Relaxed structures: Co(0001) on BaSO4(001) (baryte structure)

The metal film is strained to fit the substrate, and the learned potential PET-MAD placed it. DFT then relaxed the substrate's upper half and the film's two nearest planes, with the rest of the film rigid.

The substrate's slab alone (16 Ba, 64 O and 16 S atoms), relaxed in r2SCAN+rVV10:
96
Lattice="-8.8478 5.4079 0 -8.8478 -5.4079 0 0 0 32.6416" pbc="T T F"
O -7.122 -4.297 5.5
O -7.122 1.111 5.5
O -9.556 -4.53 5.826
O -9.556 0.878 5.826
S -8.257 -4.295 6.445
O -12.533 -2.902 6.386
Ba -14.875 -1.533 6.414
Ba -6.027 -1.533 6.414
S -8.257 1.113 6.445
O -12.533 2.506 6.386
O -12.686 0.068 6.521
O -3.839 0.068 6.521
O -8.248 -2.985 7.187
O -8.248 2.423 7.187
S -12.711 1.338 7.285
S -3.863 1.338 7.285
Ba -10.505 -1.332 7.543
O -16.868 0.027 7.463
O -8.02 0.027 7.463
Ba -10.506 4.075 7.543
O -14.021 1.474 7.966
O -5.173 1.474 7.966
O -11.592 1.321 8.265
O -2.744 1.321 8.265
O -14.942 -1.347 9.077
O -6.094 -1.347 9.077
O -12.517 -1.388 9.445
O -3.669 -1.388 9.445
Ba -7.23 -4.077 9.808
Ba -7.23 1.331 9.808
O -9.555 -2.539 10
O -9.586 -0.136 10.01
O -0.738 -0.136 10.01
O -9.555 2.869 10
S -13.844 -1.364 10.074
S -4.996 -1.364 10.074
O -5.162 -2.562 10.94
S -9.422 -1.339 10.877
O -13.977 -0.153 10.929
O -5.129 -0.153 10.929
O -5.162 2.846 10.94
S -9.422 4.069 10.877
Ba -11.646 1.37 11.076
Ba -2.798 1.37 11.076
O -8.092 -1.325 11.498
O -8.092 4.083 11.498
O -10.514 -1.352 11.875
O -10.514 4.056 11.875
O -7.182 -4.056 12.606
O -7.182 1.352 12.606
O -9.605 -4.082 12.979
O -9.605 1.326 12.979
Ba -14.901 -1.364 13.403
Ba -6.053 -1.364 13.403
O -12.537 -2.839 13.538
O -12.537 2.568 13.538
S -8.276 -4.066 13.602
O -12.571 0.159 13.551
O -3.723 0.159 13.551
S -8.276 1.341 13.602
S -12.704 1.371 14.405
S -3.856 1.371 14.405
O -8.145 -2.864 14.477
O -16.961 0.141 14.473
O -8.114 0.141 14.473
O -8.145 2.544 14.477
Ba -10.469 -1.325 14.673
Ba -10.469 4.083 14.673
O -14.03 1.397 15.034
O -5.182 1.397 15.034
O -11.606 1.354 15.402
O -2.758 1.354 15.402
O -14.957 -1.314 16.214
O -6.11 -1.314 16.214
O -12.529 -1.464 16.513
O -3.682 -1.464 16.513
Ba -7.196 -4.066 16.936
Ba -7.196 1.342 16.936
O -9.681 -0.014 17.023
O -0.833 -0.014 17.023
S -13.839 -1.329 17.193
S -4.991 -1.329 17.193
O -9.464 -2.415 17.27
O -9.464 2.993 17.27
S -9.445 -1.113 18.027
O -13.864 -0.058 17.956
O -5.016 -0.058 17.956
S -9.444 4.295 18.027
O -5.168 -2.496 18.093
Ba -11.676 1.541 18.065
Ba -2.829 1.541 18.065
O -5.168 2.912 18.093
O -8.141 -0.896 18.643
O -8.141 4.512 18.643
O -10.575 -1.116 18.977
O -10.575 4.291 18.977

The strained film alone (76 Co atoms), relaxed in r2SCAN+rVV10:
76
Lattice="-8.8478 5.4079 0 -8.8478 -5.4079 0 0 0 32.6416" pbc="T T F"
Co -10.964 -3.425 21.2
Co -8.636 -3.14 21.2
Co -6.307 -2.856 21.2
Co -14.69 -1.717 21.2
Co -12.361 -1.433 21.2
Co -10.033 -1.148 21.2
Co -7.705 -0.863 21.2
Co -5.376 -0.579 21.2
Co -3.048 -0.294 21.2
Co -0.719 -0.01 21.2
Co -16.087 0.275 21.2
Co -13.758 0.56 21.2
Co -11.43 0.844 21.2
Co -9.102 1.129 21.2
Co -6.773 1.414 21.2
Co -4.445 1.698 21.2
Co -12.827 2.837 21.2
Co -10.499 3.121 21.2
Co -8.17 3.406 21.2
Co -9.704 -4.042 23.153
Co -7.376 -3.757 23.153
Co -13.43 -2.334 23.153
Co -11.101 -2.049 23.153
Co -8.773 -1.765 23.153
Co -6.444 -1.48 23.153
Co -4.116 -1.195 23.153
Co -1.788 -0.911 23.153
Co -14.827 -0.341 23.153
Co -12.498 -0.057 23.153
Co -10.17 0.228 23.153
Co -7.841 0.512 23.153
Co -5.513 0.797 23.153
Co -3.185 1.082 23.153
Co -13.895 1.936 23.153
Co -11.567 2.22 23.153
Co -9.238 2.505 23.153
Co -6.91 2.79 23.153
Co -8.307 4.782 23.153
Co -10.972 -3.422 25.221
Co -8.644 -3.138 25.221
Co -6.315 -2.853 25.221
Co -14.697 -1.714 25.221
Co -12.369 -1.43 25.221
Co -10.041 -1.145 25.221
Co -7.712 -0.861 25.221
Co -5.384 -0.576 25.221
Co -3.055 -0.291 25.221
Co -0.727 -0.007 25.221
Co -16.094 0.278 25.221
Co -13.766 0.562 25.221
Co -11.438 0.847 25.221
Co -9.109 1.132 25.221
Co -6.781 1.416 25.221
Co -4.452 1.701 25.221
Co -12.835 2.839 25.221
Co -10.506 3.124 25.221
Co -8.178 3.409 25.221
Co -9.73 -3.992 27.224
Co -7.402 -3.707 27.224
Co -13.456 -2.284 27.224
Co -11.127 -1.999 27.224
Co -8.799 -1.715 27.224
Co -6.47 -1.43 27.224
Co -4.142 -1.145 27.224
Co -1.814 -0.861 27.224
Co -14.852 -0.291 27.224
Co -12.524 -0.007 27.224
Co -10.196 0.278 27.224
Co -7.867 0.562 27.224
Co -5.539 0.847 27.224
Co -3.211 1.132 27.224
Co -13.921 1.986 27.224
Co -11.593 2.27 27.224
Co -9.264 2.555 27.224
Co -6.936 2.84 27.224
Co -8.333 4.832 27.224
